Relaxed structures: R3m InGaZnO4(11-20) on F-43m BeSe(110)

3 cells of InGaZnO4(11-20) on 8 of BeSe(110), with [1-10-1] along [1-1-1]; the film is strained by +3.6% and −1.5% in the plane and −0.7% along its normal. The learned potential PET-MAD placed the film on the substrate, for up to three pairs of terminations. DFT then relaxed up to 6 Å on each side of the interface, with the rest of the substrate held and the rest of the film rigid, and the same atoms of each slab alone.

The interface (80 Be, 33 Ga, 33 In, 132 O, 80 Se and 33 Zn atoms), relaxed in r2SCAN+rVV10:
391
Lattice="7.291 5.1555 0 -7.291 15.4665 0 0 0 48" pbc="T T F"
Se 0.002 1.208 6.512
Se 0.002 6.363 6.512
Se 3.648 6.363 6.512
Se -3.643 11.519 6.512
Se 0.002 11.519 6.512
Se 3.648 11.519 6.512
Se -3.643 16.674 6.512
Se 0.002 16.674 6.512
Be 1.825 2.209 7.06
Be -1.821 7.365 7.06
Be 1.825 7.365 7.06
Be 5.47 7.365 7.06
Be -5.466 12.52 7.06
Be -1.821 12.52 7.06
Be 1.825 12.52 7.06
Be -1.821 17.676 7.06
Be 0.003 0.011 8.39
Be 0.003 5.167 8.39
Be 3.648 5.167 8.39
Be -3.643 10.322 8.39
Be 0.003 10.322 8.39
Be 3.648 10.322 8.39
Be -3.643 15.478 8.39
Be 0.003 15.478 8.39
Se -1.821 3.871 8.452
Se 1.824 3.871 8.452
Se 5.47 3.871 8.452
Se -1.821 9.027 8.452
Se 1.824 9.027 8.452
Se -5.467 14.182 8.452
Se -1.821 14.182 8.452
Se 1.824 14.182 8.452
Se 0.001 1.28 10.259
Be 1.824 2.573 10.281
Se 0.001 6.436 10.259
Se 3.646 6.436 10.259
Be -1.821 7.729 10.281
Be 1.824 7.729 10.281
Be 5.47 7.729 10.281
Se -3.645 11.591 10.259
Se 0.001 11.591 10.259
Se 3.646 11.591 10.259
Be -5.467 12.884 10.281
Be -1.821 12.884 10.281
Be 1.824 12.884 10.281
Se -3.645 16.747 10.259
Se 0.001 16.747 10.259
Be -1.821 18.04 10.281
Be 0 0 12.081
Se -1.823 3.867 12.081
Se 1.823 3.867 12.081
Se 5.468 3.867 12.081
Be 0 5.155 12.081
Be 3.646 5.155 12.081
Se -1.823 9.022 12.081
Se 1.823 9.022 12.081
Be -3.646 10.311 12.081
Be 0 10.311 12.081
Be 3.646 10.311 12.081
Se -5.468 14.178 12.081
Se -1.823 14.178 12.081
Se 1.823 14.178 12.081
Be -3.646 15.466 12.081
Be 0 15.466 12.081
Se 0 1.289 13.904
Be 1.823 2.578 13.904
Se 0 6.444 13.904
Se 3.646 6.444 13.904
Be -1.823 7.733 13.904
Be 1.823 7.733 13.904
Be 5.468 7.733 13.904
Se -3.646 11.6 13.904
Se 0 11.6 13.904
Se 3.646 11.6 13.904
Be -5.468 12.889 13.904
Be -1.823 12.889 13.904
Be 1.823 12.889 13.904
Se -3.646 16.755 13.904
Se 0 16.755 13.904
Be -1.823 18.044 13.904
Be 0 0 15.726
Se -1.823 3.867 15.726
Se 1.823 3.867 15.726
Se 5.468 3.867 15.726
Be 0 5.155 15.726
Be 3.646 5.155 15.726
Se -1.823 9.022 15.726
Se 1.823 9.022 15.726
Be -3.646 10.311 15.726
Be 0 10.311 15.726
Be 3.646 10.311 15.726
Se -5.468 14.178 15.726
Se -1.823 14.178 15.726
Se 1.823 14.178 15.726
Be -3.646 15.466 15.726
Be 0 15.466 15.726
Se 0 1.289 17.549
Be 1.823 2.578 17.549
Se 0 6.444 17.549
Se 3.646 6.444 17.549
Be -1.823 7.733 17.549
Be 1.823 7.733 17.549
Be 5.468 7.733 17.549
Se -3.646 11.6 17.549
Se 0 11.6 17.549
Se 3.646 11.6 17.549
Be -5.468 12.889 17.549
Be -1.823 12.889 17.549
Be 1.823 12.889 17.549
Se -3.646 16.755 17.549
Se 0 16.755 17.549
Be -1.823 18.044 17.549
Be -3.662 10.272 19.346
Be 0.046 10.272 19.29
Be 3.674 10.311 19.343
Se -1.846 14.188 19.28
Se 1.819 14.19 19.323
Be -3.66 15.429 19.338
Se -1.799 3.855 19.438
Se 1.814 3.874 19.377
Se 5.439 3.864 19.412
Se -1.798 9.029 19.355
Se 1.855 9.012 19.364
Se -5.484 14.162 19.359
Be -0.005 15.49 19.378
Be -0.026 20.573 19.381
Be -0.002 5.186 19.481
Be 3.641 5.216 19.467
Se 0.005 11.693 20.947
Be -1.958 12.744 20.92
Be 1.821 2.404 21.054
Se 3.685 11.708 21.144
Be -5.541 12.75 21.082
Be 1.804 12.976 21.148
Be -1.738 17.914 21.137
Be -1.735 7.778 21.177
Be 1.868 7.765 21.233
Se -3.726 11.468 21.194
Se -0.004 16.631 21.215
Se -3.623 16.693 21.165
Se -0.032 1.191 21.294
Be 5.414 7.682 21.283
Se 3.631 6.426 21.355
Se 0.025 6.512 21.424
Be 3.691 10.012 22.429
Se -2.028 13.943 22.682
Se 1.832 3.726 22.765
Se -1.778 9.305 22.931
Be -0.057 10.786 22.866
Se -5.423 14.036 22.94
Se 1.833 9.187 23.004
Be -3.639 15.442 23.031
Se 1.871 14.035 23.138
Se -1.763 3.93 23.158
Be -6.753 15.663 23.231
Be -3.752 10.351 23.322
Se -1.674 18.693 23.319
Be 3.662 3.748 23.795
Be -0.241 5.715 23.756
Be -0.313 13.505 23.893
O -0.134 11.899 23.979
O 0.453 0.767 24.648
O -3.4 15.777 24.583
O 1.063 5.75 24.717
O -3.849 11.077 24.752
In -3.632 13.236 24.75
In 0.822 2.823 24.881
Zn 5.877 5.221 24.939
O -1.359 6.191 24.851
Ga -1.581 16.346 24.933
Ga 2.867 6.075 25.043
O 4.607 6.675 24.96
Zn 4.169 10.383 24.986
Zn 1.421 15.581 25.026
In -1.012 8.273 25.107
O -0.766 14.503 25.091
O 0.142 16.976 25.142
O 3.491 4.288 25.215
Ga 1.105 11.31 25.185
O 2.842 11.737 25.265
O 0.667 9.604 25.629
O -5.099 13.768 26.435
O 2.3 2.442 26.492
O -0.414 3.385 26.502
Zn 4.952 7.789 26.537
O -2.62 8.688 26.518
O -2.422 12.874 26.54
In -4.852 15.848 26.461
Zn 0.263 18.277 26.541
Ga 4.238 3.319 26.621
In -0.138 5.535 26.619
O 3.644 9.29 26.563
In -2.649 10.779 26.632
O -2.301 17.065 26.617
O -1.244 19.604 26.596
O 2.565 6.846 26.744
Ga 1.787 8.572 26.689
O 0.227 12.025 26.731
Zn 2.824 13.08 26.666
Ga -0.457 13.72 26.698
O 1.439 14.486 26.697
O 0.04 7.594 26.849
O 0.878 0.729 28.189
In 1.013 2.884 28.233
O 1.231 5.033 28.242
Zn 6.287 5.253 28.241
O -1.603 5.906 28.246
O 4.902 6.699 28.237
Zn 3.817 10.406 28.246
O -4.017 11.154 28.247
In -3.806 13.308 28.226
O -3.615 15.441 28.234
Ga -1.774 16.274 28.237
O 0.044 17.099 28.215
O 3.824 4.153 28.251
Ga 3.059 5.894 28.268
In -1.402 8.111 28.297
O 1.471 9.419 28.343
O -1.219 10.304 28.25
Ga 0.638 11.086 28.268
O 2.52 11.908 28.266
O -0.981 14.551 28.28
Zn 1.402 15.636 28.298
O 2.448 2.539 29.893
Ga 4.272 3.331 29.89
O -0.37 3.352 29.893
In -0.173 5.516 29.892
O 2.663 6.774 29.89
O 0.018 7.694 29.893
Zn 5.039 7.837 29.893
O -2.8 8.507 29.893
Ga 1.842 8.486 29.89
O 3.675 9.291 29.893
In -2.604 10.672 29.892
O 0.233 11.93 29.89
O -2.413 12.85 29.893
Zn 2.608 12.992 29.893
Ga -0.589 13.642 29.89
O -5.231 13.663 29.893
O 1.245 14.446 29.893
In -5.034 15.827 29.892
O -2.198 17.085 29.89
Zn 0.178 18.148 29.893
O -1.185 19.602 29.893
O 0.845 0.774 31.537
In 1.042 2.939 31.536
O 3.878 4.197 31.534
O 1.233 5.117 31.537
Zn 6.254 5.259 31.537
O -1.585 5.929 31.537
Ga 3.057 5.908 31.534
O 4.891 6.713 31.537
In -1.389 8.094 31.536
O 1.448 9.352 31.534
O -1.197 10.272 31.537
Zn 3.823 10.414 31.537
O -4.015 11.085 31.537
Ga 0.626 11.064 31.534
O 2.46 11.868 31.537
In -3.819 13.25 31.536
O -0.982 14.508 31.534
O -3.628 15.428 31.537
Zn 1.393 15.57 31.537
Ga -1.804 16.219 31.534
O 0.03 17.024 31.537
O 2.448 2.539 33.181
Ga 4.272 3.331 33.178
O -0.37 3.352 33.181
In -0.173 5.516 33.181
O 2.663 6.774 33.178
O 0.018 7.694 33.181
Zn 5.039 7.837 33.181
O -2.8 8.507 33.181
Ga 1.842 8.486 33.178
O 3.675 9.291 33.181
In -2.604 10.672 33.181
O 0.233 11.93 33.178
O -2.413 12.85 33.181
Zn 2.608 12.992 33.181
Ga -0.589 13.642 33.178
O -5.231 13.663 33.181
O 1.245 14.446 33.181
In -5.034 15.827 33.181
O -2.198 17.085 33.178
Zn 0.178 18.148 33.181
O -1.185 19.602 33.181
O 0.845 0.774 34.825
In 1.042 2.939 34.825
O 3.878 4.197 34.822
O 1.233 5.117 34.825
Zn 6.254 5.259 34.826
O -1.585 5.929 34.825
Ga 3.057 5.908 34.823
O 4.891 6.713 34.825
In -1.389 8.094 34.825
O 1.448 9.352 34.822
O -1.197 10.272 34.825
Zn 3.823 10.414 34.826
O -4.015 11.085 34.825
Ga 0.626 11.064 34.823
O 2.46 11.868 34.825
In -3.819 13.25 34.825
O -0.982 14.508 34.822
O -3.628 15.428 34.825
Zn 1.393 15.57 34.826
Ga -1.804 16.219 34.823
O 0.03 17.024 34.825
O 2.448 2.539 36.469
Ga 4.272 3.331 36.467
O -0.37 3.352 36.469
In -0.173 5.516 36.469
O 2.663 6.774 36.467
O 0.018 7.694 36.469
Zn 5.039 7.837 36.47
O -2.8 8.507 36.469
Ga 1.842 8.486 36.467
O 3.675 9.291 36.469
In -2.604 10.672 36.469
O 0.233 11.93 36.467
O -2.413 12.85 36.469
Zn 2.608 12.992 36.47
Ga -0.589 13.642 36.467
O -5.231 13.663 36.469
O 1.245 14.446 36.469
In -5.034 15.827 36.469
O -2.198 17.085 36.467
Zn 0.178 18.148 36.47
O -1.185 19.602 36.469
O 0.824 0.75 38.115
In 0.982 2.917 38.088
O 3.966 4.236 38.104
O 1.24 5.077 38.12
Zn 6.232 5.266 38.086
O -1.606 5.905 38.115
Ga 3.055 5.893 38.077
O 4.921 6.77 38.137
In -1.448 8.072 38.088
O 1.536 9.392 38.104
O -1.191 10.232 38.12
Zn 3.802 10.421 38.086
Ga 0.624 11.048 38.077
O -4.037 11.061 38.115
O 2.491 11.926 38.137
In -3.879 13.228 38.088
O -0.894 14.547 38.104
O -3.621 15.388 38.12
Zn 1.372 15.577 38.086
Ga -1.806 16.204 38.077
O 0.06 17.081 38.137
O 2.516 2.476 39.526
O 0.086 7.631 39.526
O -2.345 12.787 39.526
O 2.699 6.785 39.675
O 0.268 11.941 39.675
O -2.162 17.096 39.675
Ga 4.325 3.32 39.755
O -0.359 3.413 39.844
In -0.172 5.546 39.843
Zn 5.006 7.875 39.821
Ga 1.895 8.475 39.755
O -2.789 8.568 39.844
O 3.692 9.378 39.848
In -2.602 10.701 39.843
Zn 2.576 13.031 39.821
Ga -0.536 13.63 39.755
O -5.22 13.724 39.844
O 1.261 14.533 39.848
In -5.033 15.857 39.843
Zn 0.145 18.186 39.821
O -1.169 19.689 39.848
Zn 6.376 5.707 41.109
Zn 3.946 10.862 41.109
Zn 1.515 16.018 41.109
In 1.428 3.142 41.237
Ga 3.135 5.727 41.211
In -1.003 8.297 41.237
Ga 0.705 10.883 41.211
In -3.433 13.453 41.237
Ga -1.725 16.038 41.211
O 0.858 1.139 41.38
O 3.622 3.935 41.353
O -1.572 6.295 41.38
O 4.742 6.634 41.409
O 1.192 9.091 41.353
O -4.002 11.45 41.38
O 2.311 11.79 41.409
O -1.238 14.246 41.353
O -0.119 16.945 41.409
O 1.324 5.218 41.482
O -1.107 10.373 41.482
O -3.537 15.529 41.482

The strained slab of R3m InGaZnO4(11-20) alone (33 Ga, 33 In, 132 O and 33 Zn atoms), relaxed in r2SCAN+rVV10:
231
Lattice="7.291 5.1555 0 -7.291 15.4665 0 0 0 30.24" pbc="T T F"
O 1.329 5.177 6.831
O -1.102 10.333 6.831
O -3.532 15.489 6.831
O 0.862 1.097 6.922
O -1.568 6.253 6.922
O 4.745 6.587 6.896
O -3.999 11.408 6.922
O 2.315 11.743 6.896
O -0.115 16.898 6.896
O 3.627 3.9 6.952
O 1.197 9.055 6.952
O -1.233 14.21 6.952
In 1.428 3.097 7.068
Ga 3.138 5.686 7.093
In -1.003 8.253 7.068
Ga 0.708 10.841 7.093
In -3.433 13.409 7.068
Ga -1.723 15.997 7.093
Zn 6.381 5.662 7.2
Zn 3.951 10.818 7.201
Zn 1.521 15.973 7.2
Ga 4.327 3.277 8.546
O -0.353 3.367 8.45
In -0.17 5.503 8.462
Zn 5.018 7.833 8.482
Ga 1.897 8.433 8.547
O -2.783 8.523 8.45
O 3.697 9.33 8.457
In -2.601 10.658 8.462
Zn 2.587 12.988 8.482
Ga -0.533 13.588 8.547
O -5.214 13.678 8.45
O 1.267 14.486 8.457
In -5.031 15.814 8.462
Zn 0.157 18.144 8.482
O -1.163 19.641 8.457
O 2.701 6.744 8.625
O 0.27 11.899 8.625
O -2.16 17.055 8.625
O 2.514 2.438 8.773
O 0.083 7.593 8.773
O -2.347 12.749 8.773
O 0.831 0.704 10.184
In 0.98 2.874 10.215
O 3.966 4.193 10.195
O 1.239 5.035 10.178
Zn 6.243 5.225 10.216
Ga 3.057 5.85 10.222
O -1.599 5.859 10.184
O 4.923 6.724 10.165
In -1.45 8.029 10.215
O 1.536 9.349 10.195
O -1.192 10.191 10.178
Zn 3.813 10.38 10.216
O -4.029 11.015 10.184
Ga 0.627 11.005 10.222
O 2.493 11.88 10.165
In -3.881 13.185 10.215
O -0.894 14.504 10.195
O -3.622 15.346 10.178
Zn 1.383 15.536 10.216
Ga -1.803 16.161 10.222
O 0.063 17.035 10.165
O 2.45 2.497 11.832
O -0.368 3.31 11.832
Ga 4.274 3.289 11.83
In -0.172 5.475 11.832
O 2.665 6.732 11.83
O 0.02 7.652 11.832
Zn 5.041 7.795 11.833
Ga 1.843 8.444 11.83
O -2.798 8.465 11.832
O 3.677 9.249 11.832
In -2.602 10.63 11.832
O 0.235 11.888 11.83
O -2.411 12.808 11.832
Zn 2.61 12.95 11.833
O -5.229 13.621 11.832
Ga -0.587 13.6 11.83
O 1.247 14.405 11.832
In -5.032 15.786 11.832
O -2.196 17.044 11.83
Zn 0.18 18.106 11.833
O -1.183 19.56 11.832
O 0.847 0.732 13.477
In 1.044 2.897 13.476
O 3.88 4.155 13.474
O 1.235 5.075 13.477
Zn 6.256 5.217 13.477
O -1.583 5.888 13.477
Ga 3.059 5.867 13.474
O 4.892 6.671 13.477
In -1.387 8.052 13.476
O 1.45 9.31 13.474
O -1.195 10.23 13.477
Zn 3.825 10.373 13.477
O -4.013 11.043 13.477
Ga 0.628 11.022 13.474
O 2.462 11.827 13.477
In -3.817 13.208 13.476
O -0.981 14.466 13.474
O -3.626 15.386 13.477
Zn 1.395 15.528 13.477
Ga -1.802 16.178 13.474
O 0.032 16.982 13.477
O 2.45 2.497 15.121
O -0.368 3.31 15.121
Ga 4.274 3.289 15.118
In -0.172 5.475 15.121
O 2.665 6.732 15.118
O 0.02 7.652 15.121
Zn 5.041 7.795 15.121
Ga 1.843 8.444 15.118
O -2.798 8.465 15.121
O 3.677 9.249 15.121
In -2.602 10.63 15.121
O 0.235 11.888 15.118
O -2.411 12.808 15.121
Zn 2.61 12.95 15.121
O -5.229 13.621 15.121
Ga -0.587 13.6 15.118
O 1.247 14.405 15.121
In -5.032 15.786 15.121
O -2.196 17.044 15.118
Zn 0.18 18.106 15.121
O -1.183 19.56 15.121
O 0.847 0.732 16.765
In 1.044 2.897 16.765
O 3.88 4.155 16.762
O 1.235 5.075 16.765
Zn 6.256 5.217 16.766
O -1.583 5.888 16.765
Ga 3.059 5.867 16.763
O 4.892 6.671 16.765
In -1.387 8.052 16.765
O 1.45 9.31 16.762
O -1.195 10.23 16.765
Zn 3.825 10.373 16.766
O -4.013 11.043 16.765
Ga 0.628 11.022 16.763
O 2.462 11.827 16.765
In -3.817 13.208 16.765
O -0.981 14.466 16.762
O -3.626 15.386 16.765
Zn 1.395 15.528 16.766
Ga -1.802 16.178 16.763
O 0.032 16.982 16.765
O 2.45 2.497 18.409
O -0.368 3.31 18.409
Ga 4.274 3.289 18.407
In -0.172 5.475 18.409
O 2.665 6.732 18.407
O 0.02 7.652 18.409
Zn 5.041 7.795 18.41
Ga 1.843 8.444 18.407
O -2.798 8.465 18.409
O 3.677 9.249 18.409
In -2.602 10.63 18.409
O 0.235 11.888 18.407
O -2.411 12.808 18.409
Zn 2.61 12.95 18.41
O -5.229 13.621 18.409
Ga -0.587 13.6 18.407
O 1.247 14.405 18.409
In -5.032 15.786 18.409
O -2.196 17.044 18.407
Zn 0.18 18.106 18.41
O -1.183 19.56 18.409
In 0.984 2.875 20.028
O 3.968 4.195 20.044
Zn 6.234 5.224 20.026
Ga 3.057 5.851 20.017
In -1.447 8.03 20.028
O 1.538 9.35 20.044
Zn 3.804 10.379 20.026
Ga 0.626 11.007 20.017
In -3.877 13.186 20.028
O -0.893 14.506 20.044
Zn 1.374 15.535 20.026
Ga -1.804 16.162 20.017
O 0.826 0.708 20.055
O 1.242 5.035 20.06
O -1.604 5.864 20.055
O 4.923 6.729 20.077
O -1.189 10.191 20.06
O -4.035 11.019 20.055
O 2.492 11.884 20.077
O -3.619 15.346 20.06
O 0.062 17.04 20.077
O 2.518 2.434 21.466
O 0.088 7.59 21.466
O -2.343 12.745 21.466
O 2.7 6.744 21.615
O 0.27 11.899 21.615
O -2.16 17.055 21.615
Ga 4.327 3.278 21.695
Ga 1.897 8.433 21.695
Ga -0.534 13.589 21.695
O -0.357 3.371 21.784
In -0.17 5.504 21.783
Zn 5.008 7.834 21.761
O -2.787 8.527 21.784
O 3.693 9.336 21.787
In -2.601 10.66 21.783
Zn 2.577 12.989 21.761
O -5.218 13.682 21.784
O 1.263 14.491 21.787
In -5.031 15.815 21.783
Zn 0.147 18.145 21.761
O -1.167 19.647 21.787
Zn 6.378 5.665 23.049
Zn 3.948 10.82 23.049
Zn 1.517 15.976 23.049
In 1.43 3.1 23.177
Ga 3.137 5.685 23.151
In -1.001 8.256 23.177
Ga 0.707 10.841 23.151
In -3.431 13.411 23.177
Ga -1.724 15.996 23.151
O 0.86 1.097 23.32
O 3.624 3.894 23.293
O -1.57 6.253 23.32
O 4.744 6.592 23.349
O 1.194 9.049 23.293
O -4.001 11.408 23.32
O 2.313 11.748 23.349
O -1.236 14.205 23.293
O -0.117 16.903 23.349
O 1.326 5.176 23.422
O -1.105 10.332 23.422
O -3.535 15.487 23.422
